Relaxed structures from a DFT study of the reaction Si2H6* → SiH3SiH2* + H* on Si-terminated C54-TiSi2(111) precovered with 3.7 N(CH3)2 per nm²

They can include metastable forms and reference structures, such as a clean host or a free molecule. Learned potentials proposed many of the starting structures, and made any amorphous part.

A slab (C10H30N5Si48Ti24), relaxed in rev-vdW-DF2 with the first 30 atoms held:
117
Lattice="11.8869 0 0 -3.2621 11.4608 0 0 0 27.5" pbc="T T F"
Si 0.07 2.651 6
Si 6.014 2.651 6
Si 2.945 6.471 6
Si 8.889 6.471 6
Si -0.123 10.292 6
Si 5.82 10.292 6
Si 3.042 1.896 6.934
Si 8.986 1.896 6.934
Si -0.026 5.716 6.934
Si 5.917 5.716 6.934
Si 2.849 9.536 6.934
Si 8.792 9.536 6.934
Ti 5.072 0.384 7.256
Ti 11.016 0.384 7.256
Ti 2.004 4.204 7.256
Ti 7.947 4.204 7.256
Ti -1.065 8.024 7.256
Ti 4.879 8.024 7.256
Ti -0.968 3.448 8.19
Ti 4.975 3.448 8.19
Ti 1.907 7.269 8.19
Ti 7.85 7.269 8.19
Ti -1.162 11.089 8.19
Ti 4.782 11.089 8.19
Si 1.062 1.936 8.512
Si 7.005 1.936 8.512
Si 3.937 5.757 8.512
Si 9.88 5.757 8.512
Si 0.868 9.577 8.512
Si 6.812 9.577 8.512
Si 0.914 5.021 9.443
Si 3.792 8.844 9.445
Si 3.989 1.201 9.453
Si 9.938 1.209 9.454
Si 6.876 5.027 9.462
Si -2.144 8.831 9.45
Si 2.931 3.453 9.72
Si 8.868 3.458 9.739
Si -0.141 7.274 9.713
Si 5.802 7.27 9.708
Si 2.726 11.104 9.743
Si 8.685 11.085 9.723
Si -0.045 2.706 10.575
Si 5.91 2.736 10.581
Si 2.809 6.497 10.579
Si 8.767 6.504 10.575
Si -0.233 10.365 10.578
Si 5.707 10.353 10.558
Ti 2.001 1.201 11.135
Ti 7.943 1.192 11.128
Ti -1.075 4.999 11.109
Ti 4.866 5.025 11.135
Ti 1.812 8.812 11.127
Ti 7.75 8.839 11.149
Ti 10.927 0.404 11.889
Ti 1.88 4.206 11.883
Ti -1.172 8.03 11.898
Ti 4.738 7.996 11.861
Ti 4.985 0.373 12.022
Ti 7.858 4.229 11.985
Si 9.933 2.713 12.208
Si 3.943 2.755 12.228
Si 0.85 6.51 12.213
Si 6.764 6.556 12.207
Si 3.827 10.341 12.21
Si -2.199 10.389 12.239
Si 6.285 2.367 12.929
Si 9.111 6.396 12.95
Si 0.112 9.973 12.925
Si 6.1 10.005 13.048
Si 0.341 2.504 13.147
Si 3.051 6.513 13.175
N 7.068 3.506 14.108
N 0.953 11.049 14.118
H 5.395 4.807 14.249
H 2.618 0.978 14.3
H 8.627 2.115 14.509
H 2.467 9.592 14.481
H 8.16 8.8 14.573
N 6.418 9.964 14.784
C 3.399 0.518 14.916
N 0.446 2.295 14.882
C 6.205 4.417 14.879
N 2.999 6.595 14.933
H 10.861 0.804 14.957
C 8.073 2.916 15.016
H 4.982 7.299 15.031
C 1.908 10.372 15.016
H 1.989 3.707 15.09
H 0.979 6.035 15.13
H 4.794 11.206 15.241
H 4.045 1.316 15.322
H 8.794 3.693 15.328
H 6.803 5.266 15.252
C 7.506 9.199 15.362
H 2.621 11.113 15.413
C -0.388 1.388 15.637
C 1.326 3.089 15.714
H 5.759 3.89 15.745
C 1.794 6.464 15.729
C 4.119 7.12 15.692
C 5.554 10.602 15.756
H -0.342 11.447 15.761
H 7.584 2.499 15.918
H 1.373 9.909 15.868
H 7.122 8.342 15.954
H 8.12 9.825 16.038
H 1.457 7.451 16.108
H 0.227 0.674 16.222
H 3.856 8.08 16.179
H 10.85 1.931 16.355
H 1.956 2.443 16.357
H 0.751 3.758 16.383
H 5.037 9.86 16.395
H 6.13 11.267 16.427
H 4.424 6.418 16.494
H 1.968 5.815 16.608
